Relaxed crystal structures

MgCo4Sn (F-43m), relaxed in PBEsol:
{"group": "F-43m", "cell": {"a": 6.783}, "sites": [["Mg", "4a", 0, 0, 0], ["Sn", "4c", 0.25, 0.25, 0.25], ["Co", "16e", 0.6251, 0.6251, 0.6251]]}
